Relaxed point defects in MoC (P42mc)

Each is one defect in a periodic cell, named by the atoms that it adds and removes. Nearby atoms may have rearranged, and its site needn't be the most stable one. Unless it was free, the lattice is the bulk crystal's, which may come from another functional.

Cu in place of one Mo atom (C48CuMo47), relaxed in r2SCAN:
96
Lattice="5.7337 -8.6006 0 5.7337 8.6006 0 8.6006 2.8669 10.0613" pbc="T T T"
Mo 5.735 -5.779 0.012
Mo 2.87 -2.858 0.004
Mo 5.736 -2.87 0.012
Mo 8.603 -2.857 0.004
Mo 5.736 0.002 0.008
Cu 11.472 0.004 0.039
Mo 2.87 2.861 0.004
Mo 5.737 2.874 0.011
Mo 8.603 2.861 0.004
Mo 5.736 5.783 0.014
C 5.736 -4.301 1.686
C 8.603 -4.298 1.679
C 11.47 -1.468 1.745
C 2.865 -1.421 1.691
C 5.737 -1.435 1.685
C 8.609 -1.42 1.692
C 2.865 1.422 1.691
C 5.736 1.437 1.685
C 8.608 1.424 1.692
C 11.471 1.469 1.744
C 5.735 4.305 1.685
C 8.603 4.301 1.68
Mo 7.172 -5.735 2.511
Mo 7.167 -2.868 2.513
Mo 10.034 -2.863 2.512
Mo 4.299 0.001 2.511
Mo 7.174 0.002 2.511
Mo 10.043 0.002 2.518
Mo 12.897 0.001 2.518
Mo 4.306 2.871 2.511
Mo 7.166 2.871 2.511
Mo 10.034 2.865 2.511
Mo 7.173 5.737 2.513
Mo 10.04 5.732 2.513
C 10.039 -4.297 4.202
C 7.17 -1.434 4.202
C 10.03 -1.426 4.206
C 12.91 -1.428 4.206
C 4.306 1.437 4.2
C 7.165 1.438 4.201
C 10.035 1.43 4.204
C 12.908 1.428 4.203
C 7.166 4.302 4.202
C 10.041 4.3 4.202
C 12.901 4.301 4.201
C 10.037 7.165 4.202
Mo 8.602 -2.866 5.043
Mo 11.471 -2.864 5.042
Mo 5.738 0 5.037
Mo 8.6 0.004 5.046
Mo 11.469 0 5.046
Mo 14.34 0.002 5.042
Mo 5.736 2.868 5.032
Mo 8.602 2.868 5.042
Mo 11.47 2.868 5.036
Mo 14.338 2.868 5.039
Mo 8.604 5.733 5.046
Mo 11.469 5.736 5.038
C 10.038 -2.869 6.717
C 12.906 -2.867 6.713
C 7.174 0.002 6.716
C 10.034 0.001 6.713
C 12.903 0.004 6.716
C 15.77 0.005 6.719
C 7.181 2.867 6.714
C 10.027 2.869 6.712
C 12.916 2.87 6.714
C 15.755 2.868 6.716
C 10.032 5.735 6.714
C 12.904 5.733 6.718
Mo 11.47 -4.298 7.539
Mo 11.47 -1.432 7.537
Mo 14.338 -1.431 7.542
Mo 11.469 1.435 7.539
Mo 14.338 1.436 7.544
Mo 17.204 1.434 7.54
Mo 11.47 4.303 7.538
Mo 14.337 4.3 7.544
Mo 11.47 7.169 7.538
Mo 14.336 7.169 7.542
Mo 8.602 1.436 7.565
Mo 8.603 4.3 7.565
C 12.846 -4.239 9.189
C 12.91 -1.437 9.233
C 15.764 -1.437 9.234
C 10.093 1.375 9.189
C 12.9 1.442 9.235
C 15.775 1.443 9.235
C 12.899 4.294 9.235
C 15.775 4.294 9.235
C 10.093 4.361 9.189
C 12.91 7.174 9.233
C 15.763 7.174 9.233
C 12.846 9.977 9.19
Mo 11.432 2.868 10.06
Mo 17.243 2.869 10.06

Cu in place of one C atom (C47CuMo48), relaxed in r2SCAN:
96
Lattice="5.7337 -8.6006 0 5.7337 8.6006 0 8.6006 2.8669 10.0613" pbc="T T T"
Mo 2.87 -2.877 0.001
Mo 5.731 -2.858 0.001
Mo 8.603 -2.857 0.001
Mo 5.732 0.005 0.011
Mo 8.601 0.003 0.011
Mo 5.732 2.865 0.015
Mo 8.602 2.861 0.015
Mo 5.731 5.726 0.002
C 5.717 -4.268 1.661
C 8.617 -4.269 1.662
C 2.882 -1.465 1.659
C 11.452 -1.465 1.661
C 5.73 -1.423 1.687
C 8.604 -1.423 1.689
C 2.846 1.433 1.676
C 5.727 1.433 1.695
C 8.606 1.433 1.695
C 11.489 1.434 1.677
C 5.73 4.29 1.689
C 8.605 4.29 1.688
Mo 7.167 -5.62 2.395
Mo 12.901 -0.113 2.393
Mo 10.034 -2.867 2.51
Mo 7.167 -2.838 2.509
Mo 4.288 0.004 2.516
Mo 7.167 0.008 2.516
Mo 10.046 0.003 2.517
Mo 4.288 2.863 2.518
Mo 7.167 2.859 2.517
Mo 10.046 2.862 2.518
Mo 7.167 5.705 2.509
Mo 10.034 5.734 2.509
Cu 12.902 1.433 4.11
C 10.048 -4.285 4.207
C 12.901 -1.463 4.182
C 7.167 -1.423 4.209
C 10.02 -1.449 4.207
C 4.264 1.434 4.235
C 7.167 1.433 4.204
C 10.07 1.432 4.235
C 7.167 4.289 4.21
C 10.02 4.315 4.207
C 12.901 4.33 4.183
C 10.049 7.153 4.206
Mo 8.597 -2.852 5.039
Mo 11.471 -2.882 5.038
Mo 5.735 0.006 5.041
Mo 8.599 0.005 5.041
Mo 5.736 2.861 5.042
Mo 8.599 2.861 5.041
Mo 8.597 5.719 5.038
Mo 11.471 5.749 5.038
Mo 11.431 -0.099 5.083
Mo 14.371 -0.099 5.083
Mo 11.431 2.965 5.083
Mo 14.371 2.966 5.084
C 10.034 -2.868 6.727
C 12.9 -2.874 6.724
C 7.167 -0.001 6.722
C 10.023 -0.006 6.732
C 12.901 -0.014 6.706
C 15.779 0 6.732
C 7.166 2.867 6.722
C 10.023 2.867 6.731
C 12.902 2.881 6.706
C 15.779 2.872 6.734
C 10.034 5.735 6.725
C 12.902 5.74 6.724
Mo 11.47 -4.303 7.549
Mo 8.601 1.432 7.543
Mo 11.47 1.431 7.543
Mo 14.332 1.435 7.544
Mo 17.2 1.436 7.544
Mo 8.598 4.298 7.544
Mo 11.47 7.172 7.546
Mo 14.332 7.168 7.547
Mo 11.466 -1.448 7.555
Mo 14.336 -1.445 7.554
Mo 11.465 4.314 7.552
Mo 14.336 4.314 7.557
C 12.895 -4.302 9.236
C 12.898 -1.436 9.229
C 15.768 -1.427 9.232
C 10.036 1.427 9.225
C 12.904 1.434 9.226
C 15.766 1.44 9.235
C 10.034 4.301 9.229
C 12.906 4.302 9.232
C 15.768 4.301 9.247
C 12.904 7.169 9.234
C 15.767 7.16 9.242
C 12.898 10.034 9.23
Mo 14.329 -2.867 10.055
Mo 8.596 2.864 10.052
Mo 11.472 2.866 10.051
Mo 11.472 5.738 10.055
